Relaxed surfaces of GdTaO4 (P2/c)

Miller indices refer to the conventional cell with roughly a = 5.2 Å, b = 5.5 Å, c = 5.4 Å, beta = 96.6°. A slab's termination, or an adsorbate's site, needn't be the most stable one. Unless it was free, the lattice is the bulk crystal's, which may come from another functional.

A (110) slab (6 Gd, 24 O and 6 Ta atoms), relaxed in r2SCAN+rVV10:
36
Lattice="5.3426 0 0 0.5977 7.5004 0 0 0 25.3469" pbc="T T F"
O 1.395 1.86 7.065
O 2.662 6.032 7.19
Ta 1.323 0.14 7.816
Gd 1.934 3.943 7.792
O 5.546 7.049 8.012
O 3.731 2.907 8.335
O 2.091 0.304 9.519
O 0.535 4.153 9.578
Gd 4.571 6.57 9.922
Ta 4.322 2.975 10.075
O 3.144 4.771 10.166
O 4.899 1.212 10.254
O 2.843 2.655 11.385
O 0.975 6.216 11.369
Ta 1.672 4.495 11.475
Gd 1.318 0.91 11.685
O 5.53 3.255 11.874
O 3.636 6.956 12.108
O 2.3 4.544 13.229
O 5.151 0.744 13.463
Gd 4.02 3.089 13.651
Ta 4.263 7.005 13.862
O 2.494 1.344 13.952
O 4.961 5.284 13.968
O 0.439 2.787 15.083
O 2.791 6.728 15.171
Ta 1.016 1.025 15.262
Gd 1.364 4.93 15.414
O 3.247 3.695 15.818
O 5.4 7.347 15.759
O 1.607 1.092 17.001
O 0.389 4.451 17.325
Gd 3.404 0.056 17.544
Ta 4.015 3.859 17.52
O 3.273 5.468 18.147
O 3.943 2.139 18.272

A (110) slab (6 Gd, 24 O and 6 Ta atoms), relaxed in r2SCAN+rVV10:
36
Lattice="5.3426 0 0 0.5977 7.5004 0 0 0 27.8109" pbc="T T F"
O 4.205 6.286 7.77
O 0.443 0.359 9.14
Ta 4.925 6.491 9.334
Gd 4.824 2.459 9.471
O 5.65 4.644 9.49
O 3.288 0.834 9.74
O 3.455 6.112 10.698
Ta 1.713 0.418 10.815
O 1.139 2.272 10.818
Gd 1.864 4.501 11.147
O 0.888 6.618 11.334
O 3.754 3.087 11.372
O 2.28 0.518 12.617
O 0.402 4.32 12.86
Gd 4.614 6.584 13.016
O 4.949 1.242 13.227
Ta 4.306 2.978 13.174
O 3.065 4.814 13.314
O 2.875 2.686 14.496
Ta 1.634 4.523 14.637
O 0.99 6.258 14.583
Gd 1.326 0.917 14.795
O 5.537 3.181 14.95
O 3.659 6.982 15.193
O 2.186 4.413 16.438
O 5.052 0.882 16.476
Gd 4.076 2.999 16.664
O 4.802 5.228 16.992
Ta 4.227 7.082 16.996
O 2.485 1.388 17.112
O 2.652 6.666 18.071
O 0.291 2.856 18.32
Gd 1.115 5.041 18.34
Ta 1.015 1.009 18.477
O 5.496 7.141 18.671
O 1.735 1.214 20.041

A (110) slab (10 Gd, 40 O and 10 Ta atoms), relaxed in r2SCAN+rVV10 with the first 24 atoms held:
60
Lattice="5.3426 0 0 0.5977 7.5004 0 0 0 35.2938" pbc="T T F"
O 2.885 2.7 14.534
O 0.995 6.273 14.538
Ta 1.634 4.522 14.627
Gd 1.336 0.942 14.785
O 5.556 3.194 14.996
O 3.666 6.953 15.173
O 2.274 4.553 16.379
O 5.129 0.811 16.556
Gd 4.007 3.064 16.767
Ta 4.306 6.984 16.926
O 2.458 1.306 17.018
O 4.945 5.233 17.015
O 0.397 2.779 18.279
O 2.885 6.706 18.276
Ta 1.037 1.028 18.368
Gd 1.336 4.948 18.526
O 5.556 7.2 18.737
O 3.069 3.459 18.914
O 1.676 1.059 20.121
O 5.129 4.817 20.298
Gd 4.007 7.07 20.509
Ta 3.708 3.49 20.667
O 4.348 1.739 20.756
O 2.458 5.312 20.76
O 4.213 6.278 7.762
O 0.448 0.357 9.135
Ta 4.932 6.486 9.325
Gd 4.824 2.456 9.478
O 5.651 4.639 9.49
O 3.292 0.827 9.729
O 3.464 6.108 10.693
Ta 1.719 0.415 10.808
O 1.146 2.267 10.811
Gd 1.874 4.491 11.144
O 0.897 6.614 11.326
O 3.756 3.063 11.388
O 2.286 0.525 12.612
O 0.396 4.306 12.848
Gd 4.623 6.577 12.988
Ta 4.306 2.986 13.195
O 4.946 1.246 13.253
O 3.064 4.804 13.289
O 2.278 3.208 22.004
O 5.74 6.766 22.04
Ta 1.037 5.026 22.099
Gd 0.72 1.434 22.306
O 4.947 3.706 22.446
O 3.056 7.487 22.682
O 1.587 4.949 23.906
O 4.445 1.398 23.967
Gd 3.469 3.521 24.15
Ta 3.026 0.096 24.486
O 4.197 5.744 24.482
O 1.879 1.904 24.6
O 2.051 7.185 25.564
O 5.034 3.373 25.804
Gd 0.519 5.555 25.815
Ta 0.411 1.526 25.968
O 4.297 0.154 26.158
O 1.13 1.734 27.532
